Relaxed structures from a DFT study of the hcp Ru(0001) / 7.2 N atoms per nm² / CsCl-type RuAl(110) junction

They can include metastable forms and reference structures, such as a clean host or a free molecule. Learned potentials proposed many of the starting structures, and made any amorphous part.

The stack (Al39N7Ru114), relaxed in r2SCAN under constraints:
160
Lattice="7.231 0 0 2.4955 13.528 0 0 0 33" pbc="T T F"
Ru 4.129 0.6 6.5
Ru 6.705 1.501 6.5
Ru 2.051 2.403 6.5
Ru 4.628 3.305 6.5
Ru 7.204 4.207 6.5
Ru 2.55 5.109 6.5
Ru 5.127 6.011 6.5
Ru 7.704 6.913 6.5
Ru 3.049 7.815 6.5
Ru 5.626 8.716 6.5
Ru 8.203 9.618 6.5
Ru 3.548 10.52 6.5
Ru 6.125 11.422 6.5
Ru 8.702 12.324 6.5
Ru 4.048 13.226 6.5
Ru 7.23 0.002 8.614
Ru 2.576 0.903 8.614
Ru 5.153 1.805 8.614
Ru 7.729 2.707 8.614
Ru 3.075 3.609 8.614
Ru 5.652 4.511 8.614
Ru 8.229 5.413 8.614
Ru 3.574 6.315 8.614
Ru 6.151 7.217 8.614
Ru 8.728 8.118 8.614
Ru 4.073 9.02 8.614
Ru 6.65 9.922 8.614
Ru 9.227 10.824 8.614
Ru 4.573 11.726 8.614
Ru 7.149 12.628 8.614
Ru 4.131 0.608 10.734
Ru 6.707 1.495 10.744
Ru 2.054 2.398 10.739
Ru 4.622 3.305 10.715
Ru 7.194 4.207 10.739
Ru 2.544 5.1 10.704
Ru 5.122 5.999 10.733
Ru 7.686 6.907 10.723
Ru 3.043 7.81 10.7
Ru 5.629 8.716 10.696
Ru 8.194 9.623 10.734
Ru 3.551 10.522 10.706
Ru 6.131 11.435 10.71
Ru 8.7 12.341 10.729
Ru 4.054 13.236 10.707
Ru 5.178 1.823 12.844
Ru 0.511 2.709 12.822
Ru 3.548 6.302 12.808
Ru 6.123 7.205 12.841
Ru 8.709 8.117 12.829
Ru 4.07 9.01 12.815
Ru 6.653 9.934 12.846
Ru 2.006 10.833 12.81
Ru 4.593 11.739 12.794
Ru 0.039 0.015 12.899
Ru 2.589 0.916 12.914
Ru 3.082 3.611 12.854
Ru 5.638 4.497 12.901
Ru 8.211 5.41 12.852
Ru 7.173 12.651 12.876
Ru 7.588 6.835 14.932
Ru 3.055 7.858 14.895
Ru 5.591 8.735 14.919
Ru 8.157 9.636 14.945
Ru 3.638 10.484 14.866
Ru 6.193 11.457 14.949
Ru 4.179 0.645 14.966
Ru 6.68 1.45 15.025
Ru 2.16 2.387 14.983
Ru 4.618 3.31 14.991
Ru 7.154 4.288 14.98
Ru 2.501 5.056 14.968
Ru 5.132 5.958 14.992
Ru 8.683 12.4 14.962
Ru 4.103 13.301 15.032
N 2.081 10.83 15.944
N 8.606 8.024 16.042
N 7.718 2.7 16.114
N 3.497 6.28 16.148
N 4.657 11.72 16.184
N 5.156 8.865 16.888
Al 3.629 2.076 17.338
Ru 6.074 2.968 17.317
Ru 3.903 4.682 17.309
Ru 1.642 6.342 17.314
Ru 7.147 8.371 17.312
Ru 5.966 13.061 17.334
Al 5.886 0.325 17.392
Ru 1.138 1.239 17.362
Al 6.358 5.639 17.384
Al 1.416 3.877 17.481
Ru 8.202 11.184 17.473
Al 4.053 7.543 17.569
Al 5.656 10.521 17.554
Al 3.479 12.219 17.626
N 8.615 9.392 18.306
Ru 4.804 1.296 19.486
Ru 2.474 2.971 19.512
Ru 7.327 4.677 19.494
Ru 4.914 6.383 19.532
Ru 2.412 8.126 19.461
Al 2.375 0.445 19.563
Al 7.244 2.138 19.574
Al 4.902 3.828 19.576
Al 2.518 5.517 19.604
Ru 7.236 9.733 19.639
Al 7.219 12.326 19.639
Ru 9.637 13.126 19.563
Al 7.279 7.143 19.658
Al 2.475 10.643 19.692
Ru 4.846 11.424 19.653
Al 4.834 8.913 19.78
Al 5.995 0.464 21.718
Ru 1.2 1.303 21.7
Al 3.629 2.153 21.704
Ru 6.051 2.989 21.699
Al 1.243 3.834 21.694
Ru 3.665 4.677 21.708
Al 6.087 5.513 21.712
Ru 1.27 6.368 21.714
Al 3.669 7.217 21.724
Ru 6.081 8.05 21.75
Ru 8.463 11.45 21.739
Ru 6.071 13.161 21.73
Al 8.482 8.901 21.767
Ru 3.632 9.758 21.767
Al 6.055 10.61 21.809
Al 3.639 12.309 21.751
Al 2.4 0.455 23.852
Ru 4.815 1.3 23.852
Al 7.231 2.146 23.852
Ru 2.416 2.991 23.852
Al 4.831 3.837 23.852
Ru 7.247 4.682 23.852
Al 2.432 5.528 23.852
Ru 4.847 6.373 23.852
Al 7.263 7.219 23.852
Ru 2.448 8.064 23.852
Al 4.863 8.91 23.852
Ru 7.279 9.755 23.852
Al 2.464 10.601 23.852
Ru 4.879 11.446 23.852
Al 7.295 12.292 23.852
Ru 2.48 13.137 23.852
Al 6.015 0.455 25.984
Ru 1.2 1.3 25.984
Al 3.616 2.146 25.984
Ru 6.031 2.991 25.984
Al 1.216 3.837 25.984
Ru 3.632 4.682 25.984
Al 6.047 5.528 25.984
Ru 1.232 6.373 25.984
Al 3.647 7.219 25.984
Ru 6.063 8.064 25.984
Al 8.479 8.91 25.984
Ru 3.663 9.755 25.984
Al 6.079 10.601 25.984
Ru 8.495 11.446 25.984
Al 3.679 12.292 25.984
Ru 6.095 13.137 25.984

The stack (Al40N7Ru115), relaxed in r2SCAN under constraints:
162
Lattice="7.231 0 0 2.4955 13.528 0 0 0 33" pbc="T T F"
Ru 4.129 0.6 6.5
Ru 6.705 1.501 6.5
Ru 2.051 2.403 6.5
Ru 4.628 3.305 6.5
Ru 7.204 4.207 6.5
Ru 2.55 5.109 6.5
Ru 5.127 6.011 6.5
Ru 7.704 6.913 6.5
Ru 3.049 7.815 6.5
Ru 5.626 8.716 6.5
Ru 8.203 9.618 6.5
Ru 3.548 10.52 6.5
Ru 6.125 11.422 6.5
Ru 8.702 12.324 6.5
Ru 4.048 13.226 6.5
Ru 7.23 0.002 8.614
Ru 2.576 0.903 8.614
Ru 5.153 1.805 8.614
Ru 7.729 2.707 8.614
Ru 3.075 3.609 8.614
Ru 5.652 4.511 8.614
Ru 8.229 5.413 8.614
Ru 3.574 6.315 8.614
Ru 6.151 7.217 8.614
Ru 8.728 8.118 8.614
Ru 4.073 9.02 8.614
Ru 6.65 9.922 8.614
Ru 9.227 10.824 8.614
Ru 4.573 11.726 8.614
Ru 7.149 12.628 8.614
Ru 4.13 0.589 10.705
Ru 6.703 1.496 10.691
Ru 2.046 2.398 10.722
Ru 4.627 3.315 10.696
Ru 7.208 4.218 10.695
Ru 2.542 5.138 10.712
Ru 5.125 6.02 10.716
Ru 7.708 6.92 10.733
Ru 3.058 7.816 10.725
Ru 8.205 9.623 10.728
Ru 6.12 11.41 10.72
Ru 8.704 12.319 10.739
Ru 4.042 13.212 10.697
Ru 5.623 8.728 10.756
Ru 3.554 10.516 10.757
Ru 2.601 0.834 12.789
Ru 5.131 1.788 12.796
Ru 7.7 2.736 12.787
Ru 3.059 3.647 12.776
Ru 5.673 4.523 12.825
Ru 6.152 7.226 12.843
Ru 7.15 12.62 12.849
Ru 7.22 0.002 12.859
Ru 8.221 5.417 12.876
Ru 3.583 6.318 12.881
Ru 1.52 8.151 12.87
Ru 4.089 9.021 12.918
Ru 6.667 9.931 12.896
Ru 9.221 10.826 12.851
Ru 4.574 11.731 12.887
Ru 2.025 2.358 14.821
Ru 6.621 1.451 14.913
Ru 4.599 3.247 14.869
Ru 7.832 6.919 14.938
Ru 4.188 0.608 14.951
Ru 7.213 4.203 15.012
Ru 2.52 5.217 14.984
Ru 5.103 5.978 14.991
Ru 3.068 7.829 14.991
Ru 5.615 8.762 14.996
Ru 8.19 9.543 15.044
Ru 3.612 10.482 15.009
Ru 6.035 11.357 15.024
Ru 8.715 12.416 14.991
Ru 3.961 13.198 15
N 3.011 3.611 15.96
N 2.57 0.854 16.103
N 0.496 2.531 16.084
N 6.281 7.109 16.111
N 5.62 4.283 16.209
N 9.191 10.791 16.168
N 6.892 12.567 16.295
Ru 4.936 7.612 17.437
Ru 2.592 9.318 17.401
Ru 0.208 0.889 17.459
Ru 5.031 2.638 17.536
Ru 7.421 5.97 17.484
Al 2.55 6.786 17.471
Al 5.038 10.12 17.472
Ru 7.492 10.995 17.476
Ru 5.166 12.665 17.46
Al 7.428 8.473 17.588
Al 2.76 11.94 17.624
Al 5.129 0.161 17.704
Ru 2.614 4.315 17.675
Al 2.673 1.77 17.779
Al 7.455 3.464 17.772
Al 4.979 5.143 17.812
Ru 1.436 7.649 19.64
Ru 6.26 9.347 19.626
Ru 3.903 11.023 19.626
Al 1.406 0.032 19.721
Ru 3.831 0.862 19.713
Al 6.238 1.726 19.712
Ru 1.413 2.572 19.74
Ru 3.794 6.001 19.745
Al 6.239 6.822 19.706
Al 3.834 8.515 19.699
Al 8.7 10.171 19.712
Al 6.309 11.865 19.73
Ru 8.733 12.7 19.673
Al 3.841 3.416 19.764
Ru 6.229 4.278 19.755
Al 1.374 5.143 19.806
Al 5.014 0.021 21.843
Ru 0.189 0.873 21.842
Ru 5.049 7.657 21.832
Al 7.466 8.498 21.806
Ru 2.654 9.342 21.825
Al 5.071 10.181 21.822
Ru 7.49 11.02 21.83
Al 2.681 11.864 21.823
Ru 5.087 12.71 21.836
Al 2.61 1.716 21.857
Ru 5.025 2.563 21.853
Al 7.435 3.419 21.869
Ru 2.617 4.263 21.864
Al 5.019 5.116 21.861
Ru 7.43 5.972 21.858
Al 2.612 6.817 21.855
Al 1.387 0.038 23.963
Ru 3.803 0.883 23.963
Al 6.219 1.729 23.963
Ru 1.403 2.574 23.963
Al 3.819 3.42 23.963
Ru 6.234 4.265 23.963
Al 1.419 5.111 23.963
Ru 3.835 5.956 23.963
Al 6.25 6.802 23.963
Ru 1.435 7.647 23.963
Al 3.851 8.493 23.963
Ru 6.266 9.338 23.963
Al 8.682 10.184 23.963
Ru 3.867 11.029 23.963
Al 6.282 11.875 23.963
Ru 8.698 12.72 23.963
Al 5.003 0.038 26.094
Ru 0.187 0.883 26.094
Al 2.603 1.729 26.094
Ru 5.019 2.574 26.094
Al 7.434 3.42 26.094
Ru 2.619 4.265 26.094
Al 5.035 5.111 26.094
Ru 7.45 5.956 26.094
Al 2.635 6.802 26.094
Ru 5.051 7.647 26.094
Al 7.466 8.493 26.094
Ru 2.651 9.338 26.094
Al 5.067 10.184 26.094
Ru 7.482 11.029 26.094
Al 2.667 11.875 26.094
Ru 5.083 12.72 26.094

The stack (Al39N7Ru114), relaxed in r2SCAN under constraints:
160
Lattice="7.231 0 0 2.4955 13.528 0 0 0 33" pbc="T T F"
Ru 4.129 0.6 6.5
Ru 6.705 1.501 6.5
Ru 2.051 2.403 6.5
Ru 4.628 3.305 6.5
Ru 7.204 4.207 6.5
Ru 2.55 5.109 6.5
Ru 5.127 6.011 6.5
Ru 7.704 6.913 6.5
Ru 3.049 7.815 6.5
Ru 5.626 8.716 6.5
Ru 8.203 9.618 6.5
Ru 3.548 10.52 6.5
Ru 6.125 11.422 6.5
Ru 8.702 12.324 6.5
Ru 4.048 13.226 6.5
Ru 7.23 0.002 8.614
Ru 2.576 0.903 8.614
Ru 5.153 1.805 8.614
Ru 7.729 2.707 8.614
Ru 3.075 3.609 8.614
Ru 5.652 4.511 8.614
Ru 8.229 5.413 8.614
Ru 3.574 6.315 8.614
Ru 6.151 7.217 8.614
Ru 8.728 8.118 8.614
Ru 4.073 9.02 8.614
Ru 6.65 9.922 8.614
Ru 9.227 10.824 8.614
Ru 4.573 11.726 8.614
Ru 7.149 12.628 8.614
Ru 4.125 0.612 10.738
Ru 6.697 1.499 10.735
Ru 2.047 2.406 10.741
Ru 4.619 3.29 10.742
Ru 7.195 4.197 10.721
Ru 2.538 5.092 10.711
Ru 5.117 5.997 10.723
Ru 7.708 6.904 10.704
Ru 3.053 7.815 10.71
Ru 5.621 8.725 10.717
Ru 8.206 9.627 10.7
Ru 3.557 10.525 10.694
Ru 6.122 11.432 10.734
Ru 8.702 12.331 10.727
Ru 4.05 13.221 10.74
Ru 0.009 0.019 12.84
Ru 5.626 4.494 12.821
Ru 3.551 6.301 12.831
Ru 6.147 7.199 12.788
Ru 8.727 8.13 12.78
Ru 4.089 9.013 12.838
Ru 6.679 9.94 12.81
Ru 2.015 10.816 12.839
Ru 7.142 12.644 12.848
Ru 2.563 0.91 12.862
Ru 5.156 1.797 12.937
Ru 7.7 2.691 12.87
Ru 3.073 3.599 12.882
Ru 8.208 5.403 12.852
Ru 4.594 11.74 12.899
Ru 7.199 4.212 14.904
Ru 2.474 5.082 14.945
Ru 5.041 5.946 14.923
Ru 7.778 6.888 14.918
Ru 3.193 7.774 14.907
Ru 5.614 8.74 14.938
Ru 8.316 9.644 14.929
Ru 3.6 10.547 14.944
Ru 8.676 12.252 14.926
Ru 4.109 0.645 14.982
Ru 2.062 2.487 14.982
Ru 6.147 11.503 15.007
Ru 4.144 13.2 15.03
Ru 6.684 1.59 15.08
Ru 4.604 3.324 15.056
N 6.158 7.159 16.009
N 1.7 8.154 16.099
N 6.72 9.932 16.106
N 9.654 13.414 16.095
Ru 3.1 1.625 17.199
Ru 0.861 3.438 17.185
Ru 5.78 4.923 17.193
Ru 4.69 7.33 17.227
Ru 7.881 13.465 17.242
Al 3.3 4.193 17.251
Al 2.827 9.213 17.3
Ru 5.155 10.107 17.307
Ru 2.942 11.772 17.262
Al 5.53 2.472 17.369
Al 8.475 6.819 17.354
Al 7.763 10.938 17.424
Al 5.432 12.655 17.363
Al 0.716 0.961 17.504
N 7.558 5.333 18.07
N 2.922 6.701 18.305
N 7.805 8.15 18.53
Ru 4.203 3.299 19.431
Al 6.496 9.191 19.404
Ru 8.965 9.972 19.448
Ru 6.592 11.72 19.438
Al 4.177 0.746 19.478
Ru 6.596 1.592 19.47
Al 1.818 2.433 19.529
Ru 1.793 4.959 19.478
Al 4.198 5.773 19.513
Ru 6.553 6.605 19.5
Ru 4.134 8.341 19.485
Al 4.137 10.906 19.534
Al 9.029 12.564 19.513
Ru 4.248 13.435 19.469
Al 6.606 4.067 19.597
Al 1.823 7.504 19.801
Al 0.537 0.726 21.636
Ru 2.966 1.561 21.623
Al 5.374 2.427 21.634
Ru 7.806 3.261 21.628
Al 2.993 4.081 21.65
Ru 5.385 4.959 21.642
Ru 5.385 10.008 21.588
Al 7.794 10.886 21.623
Ru 2.983 11.719 21.617
Al 5.414 12.548 21.637
Ru 7.832 13.417 21.614
Al 7.789 5.793 21.669
Ru 2.99 6.615 21.69
Al 5.365 7.489 21.652
Ru 7.748 8.352 21.683
Al 2.959 9.193 21.681
Al 4.141 0.723 23.761
Ru 6.556 1.569 23.761
Al 1.741 2.414 23.761
Ru 4.157 3.26 23.761
Al 6.572 4.105 23.761
Ru 1.757 4.951 23.761
Al 4.173 5.796 23.761
Ru 6.588 6.642 23.761
Al 1.773 7.487 23.761
Ru 4.189 8.333 23.761
Al 6.604 9.178 23.761
Ru 9.02 10.024 23.761
Al 4.204 10.869 23.761
Ru 6.62 11.715 23.761
Al 9.036 12.56 23.761
Ru 4.22 13.406 23.761
Al 0.525 0.723 25.893
Ru 2.941 1.569 25.893
Al 5.356 2.414 25.893
Ru 7.772 3.26 25.893
Al 2.957 4.105 25.893
Ru 5.372 4.951 25.893
Al 7.788 5.796 25.893
Ru 2.973 6.642 25.893
Al 5.388 7.487 25.893
Ru 7.804 8.333 25.893
Al 2.989 9.178 25.893
Ru 5.404 10.024 25.893
Al 7.82 10.869 25.893
Ru 3.005 11.715 25.893
Al 5.42 12.56 25.893
Ru 7.836 13.406 25.893

The stack (Al39N7Ru114), relaxed in r2SCAN under constraints:
160
Lattice="7.231 0 0 2.4955 13.528 0 0 0 33" pbc="T T F"
Ru 4.129 0.6 6.5
Ru 6.705 1.501 6.5
Ru 2.051 2.403 6.5
Ru 4.628 3.305 6.5
Ru 7.204 4.207 6.5
Ru 2.55 5.109 6.5
Ru 5.127 6.011 6.5
Ru 7.704 6.913 6.5
Ru 3.049 7.815 6.5
Ru 5.626 8.716 6.5
Ru 8.203 9.618 6.5
Ru 3.548 10.52 6.5
Ru 6.125 11.422 6.5
Ru 8.702 12.324 6.5
Ru 4.048 13.226 6.5
Ru 7.23 0.002 8.614
Ru 2.576 0.903 8.614
Ru 5.153 1.805 8.614
Ru 7.729 2.707 8.614
Ru 3.075 3.609 8.614
Ru 5.652 4.511 8.614
Ru 8.229 5.413 8.614
Ru 3.574 6.315 8.614
Ru 6.151 7.217 8.614
Ru 8.728 8.118 8.614
Ru 4.073 9.02 8.614
Ru 6.65 9.922 8.614
Ru 9.227 10.824 8.614
Ru 4.573 11.726 8.614
Ru 7.149 12.628 8.614
Ru 4.125 0.592 10.708
Ru 6.704 1.5 10.727
Ru 2.046 2.408 10.704
Ru 4.629 3.305 10.734
Ru 7.204 4.207 10.709
Ru 2.558 5.121 10.717
Ru 5.129 6.012 10.703
Ru 7.709 6.915 10.724
Ru 3.045 7.823 10.711
Ru 5.639 8.723 10.717
Ru 8.199 9.619 10.735
Ru 3.558 10.519 10.741
Ru 6.121 11.414 10.734
Ru 8.699 12.323 10.729
Ru 4.039 13.225 10.735
Ru 2.548 0.897 12.829
Ru 5.151 1.796 12.821
Ru 7.714 2.698 12.838
Ru 3.071 3.628 12.826
Ru 1.007 5.4 12.822
Ru 3.612 6.329 12.824
Ru 6.157 7.226 12.82
Ru 1.999 10.827 12.837
Ru 7.223 0.012 12.862
Ru 5.677 4.5 12.853
Ru 8.727 8.125 12.868
Ru 4.128 9.011 12.855
Ru 6.637 9.918 12.875
Ru 4.579 11.757 12.851
Ru 7.139 12.592 12.855
Ru 4.114 0.558 14.867
Ru 2.083 2.402 14.929
Ru 4.618 3.279 14.944
Ru 2.639 5.148 14.899
Ru 5.091 5.935 14.942
Ru 3.093 7.883 14.93
Ru 6.672 1.551 14.971
Ru 7.177 4.141 14.965
Ru 7.733 6.937 14.976
Ru 8.23 9.655 14.988
Ru 3.617 10.434 14.967
Ru 6.185 11.413 14.983
Ru 8.606 12.355 14.985
Ru 4.085 13.401 15.041
Ru 5.662 8.769 15.091
N 1.065 5.326 16.074
N 3.043 12.117 16.132
N 6.028 7.134 16.153
N 2.556 9.336 16.419
N 3.318 2.831 16.522
Al 1.497 7.858 17.035
Ru 7.157 0.164 17.233
Ru 4.842 1.708 17.16
Ru 1.884 4.002 17.236
Ru 4.725 11.984 17.245
Al 2.269 1.162 17.344
Al 4.516 4.36 17.335
Ru 6.759 5.549 17.326
Ru 4.407 6.936 17.324
Ru 6.876 10.28 17.256
Al 7.14 12.794 17.263
Al 6.986 2.81 17.363
Al 4.415 9.466 17.387
Al 2.123 10.978 17.464
N 2.601 6.953 18.284
N 7.548 8.603 18.288
Ru 3.421 0.268 19.369
Ru 0.981 1.977 19.394
Ru 5.704 3.641 19.422
Ru 3.244 5.357 19.357
Ru 5.857 8.67 19.384
Ru 8.301 12.105 19.419
Al 5.826 1.103 19.48
Al 3.352 2.792 19.504
Al 0.837 4.477 19.509
Ru 8.172 7.025 19.5
Ru 3.5 10.449 19.517
Al 5.893 11.279 19.526
Al 3.495 12.979 19.5
Al 5.698 6.143 19.577
Al 3.457 7.986 19.667
Al 8.32 9.675 19.672
Ru 7.006 0.298 21.607
Al 2.187 1.146 21.581
Ru 4.591 1.972 21.605
Al 6.992 2.829 21.597
Ru 2.172 3.68 21.59
Al 4.577 4.506 21.615
Ru 7.008 5.38 21.61
Ru 4.603 7.048 21.632
Ru 7.034 10.447 21.633
Al 2.233 11.301 21.639
Ru 4.667 12.146 21.629
Al 7.082 12.982 21.592
Al 2.201 6.202 21.661
Al 7.01 7.917 21.665
Ru 2.206 8.746 21.659
Al 4.647 9.588 21.652
Ru 3.364 0.291 23.743
Al 5.78 1.136 23.743
Ru 0.965 1.982 23.743
Al 3.38 2.827 23.743
Ru 5.796 3.673 23.743
Al 0.981 4.518 23.743
Ru 3.396 5.364 23.743
Al 5.812 6.209 23.743
Ru 8.227 7.055 23.743
Al 3.412 7.9 23.743
Ru 5.828 8.746 23.743
Al 8.243 9.591 23.743
Ru 3.428 10.437 23.743
Al 5.844 11.282 23.743
Ru 8.259 12.128 23.743
Al 3.444 12.973 23.743
Ru 6.98 0.291 25.874
Al 2.164 1.136 25.874
Ru 4.58 1.982 25.874
Al 6.996 2.827 25.874
Ru 2.18 3.673 25.874
Al 4.596 4.518 25.874
Ru 7.012 5.364 25.874
Al 2.196 6.209 25.874
Ru 4.612 7.055 25.874
Al 7.028 7.9 25.874
Ru 2.212 8.746 25.874
Al 4.628 9.591 25.874
Ru 7.044 10.437 25.874
Al 2.228 11.282 25.874
Ru 4.644 12.128 25.874
Al 7.06 12.973 25.874

The stack (Al39N7Ru114), relaxed in r2SCAN under constraints:
160
Lattice="7.231 0 0 2.4955 13.528 0 0 0 33" pbc="T T F"
Ru 4.129 0.6 6.5
Ru 6.705 1.501 6.5
Ru 2.051 2.403 6.5
Ru 4.628 3.305 6.5
Ru 7.204 4.207 6.5
Ru 2.55 5.109 6.5
Ru 5.127 6.011 6.5
Ru 7.704 6.913 6.5
Ru 3.049 7.815 6.5
Ru 5.626 8.716 6.5
Ru 8.203 9.618 6.5
Ru 3.548 10.52 6.5
Ru 6.125 11.422 6.5
Ru 8.702 12.324 6.5
Ru 4.048 13.226 6.5
Ru 7.23 0.002 8.614
Ru 2.576 0.903 8.614
Ru 5.153 1.805 8.614
Ru 7.729 2.707 8.614
Ru 3.075 3.609 8.614
Ru 5.652 4.511 8.614
Ru 8.229 5.413 8.614
Ru 3.574 6.315 8.614
Ru 6.151 7.217 8.614
Ru 8.728 8.118 8.614
Ru 4.073 9.02 8.614
Ru 6.65 9.922 8.614
Ru 9.227 10.824 8.614
Ru 4.573 11.726 8.614
Ru 7.149 12.628 8.614
Ru 4.132 0.608 10.731
Ru 6.714 1.5 10.714
Ru 2.057 2.402 10.737
Ru 4.625 3.313 10.743
Ru 7.203 4.208 10.709
Ru 2.546 5.114 10.743
Ru 5.119 5.998 10.724
Ru 7.701 6.91 10.744
Ru 3.032 7.8 10.711
Ru 5.627 8.72 10.716
Ru 8.195 9.612 10.702
Ru 3.553 10.529 10.717
Ru 6.118 11.424 10.706
Ru 8.709 12.335 10.716
Ru 4.051 13.228 10.699
Ru 5.179 1.818 12.844
Ru 7.727 2.72 12.818
Ru 6.122 7.216 12.794
Ru 4.058 9.002 12.777
Ru 9.217 10.839 12.772
Ru 4.575 11.738 12.844
Ru 7.181 12.631 12.783
Ru 0.009 0.008 12.87
Ru 2.588 0.904 12.87
Ru 3.083 3.606 12.859
Ru 5.663 4.504 12.879
Ru 8.208 5.396 12.875
Ru 3.565 6.302 12.883
Ru 8.71 8.115 12.875
Ru 6.648 9.916 12.854
Ru 4.126 0.698 14.924
Ru 5.579 8.736 14.903
Ru 3.555 10.515 14.89
Ru 6.108 11.428 14.938
Ru 6.719 1.465 15.001
Ru 2.172 2.352 14.963
Ru 7.179 4.238 14.998
Ru 2.561 5.166 15.013
Ru 5.041 5.903 15.014
Ru 7.737 6.874 14.956
Ru 2.935 7.714 15.024
Ru 8.145 9.572 14.993
Ru 8.79 12.34 14.988
Ru 4.08 13.221 15.005
Ru 4.59 3.316 15.12
N 0.534 2.674 16.126
N 1.996 10.782 16.143
N 7.16 12.688 16.053
N 6.101 7.158 16.2
N 4.007 8.898 16.297
Al 6.939 8.651 17.015
Al 5.016 10.49 16.979
Ru 3.712 2.054 17.192
Al 5.881 0.268 17.325
Ru 1.17 1.097 17.333
Ru 6.13 2.896 17.317
Ru 3.928 4.623 17.261
Ru 1.729 6.362 17.258
Al 2.337 9.228 17.287
Ru 3.125 11.985 17.276
Ru 5.667 12.97 17.274
Al 1.554 3.851 17.394
Al 6.356 5.504 17.389
Al 4.157 7.185 17.375
N 8.2 8.173 18.256
N 5.93 9.62 18.308
Ru 4.936 1.21 19.417
Ru 2.607 2.876 19.446
Ru 7.46 4.582 19.428
Ru 5.156 11.35 19.421
Al 5.013 3.743 19.529
Ru 5.025 6.264 19.498
Ru 2.63 8.023 19.453
Ru 2.604 13.1 19.508
Al 2.525 0.376 19.575
Al 7.384 2.076 19.557
Al 2.628 5.408 19.565
Al 7.415 7.023 19.636
Ru 7.548 9.73 19.555
Al 2.746 10.601 19.63
Al 7.481 12.262 19.593
Al 5.015 8.716 19.667
Al 3.776 2.034 21.648
Ru 6.187 2.883 21.636
Ru 6.25 13.038 21.645
Al 6.165 0.358 21.697
Ru 1.358 1.206 21.661
Al 1.373 3.728 21.652
Ru 3.792 4.556 21.659
Al 6.227 5.409 21.661
Ru 1.419 6.253 21.671
Al 3.836 7.1 21.681
Ru 6.27 7.958 21.674
Al 8.68 8.795 21.722
Ru 3.852 9.639 21.661
Al 6.242 10.504 21.711
Ru 8.66 11.343 21.653
Al 3.849 12.19 21.652
Al 2.575 0.351 23.786
Ru 4.99 1.196 23.786
Al 7.406 2.042 23.786
Ru 2.591 2.887 23.786
Al 5.006 3.733 23.786
Ru 7.422 4.578 23.786
Al 2.607 5.424 23.786
Ru 5.022 6.269 23.786
Al 7.438 7.115 23.786
Ru 2.623 7.96 23.786
Al 5.038 8.806 23.786
Ru 7.454 9.651 23.786
Al 2.639 10.497 23.786
Ru 5.054 11.342 23.786
Al 7.47 12.188 23.786
Ru 2.655 13.033 23.786
Al 6.19 0.351 25.917
Ru 1.375 1.196 25.917
Al 3.791 2.042 25.917
Ru 6.206 2.887 25.917
Al 1.391 3.733 25.917
Ru 3.807 4.578 25.917
Al 6.222 5.424 25.917
Ru 1.407 6.269 25.917
Al 3.823 7.115 25.917
Ru 6.238 7.96 25.917
Al 8.654 8.806 25.917
Ru 3.839 9.651 25.917
Al 6.254 10.497 25.917
Ru 8.67 11.342 25.917
Al 3.855 12.188 25.917
Ru 6.27 13.033 25.917
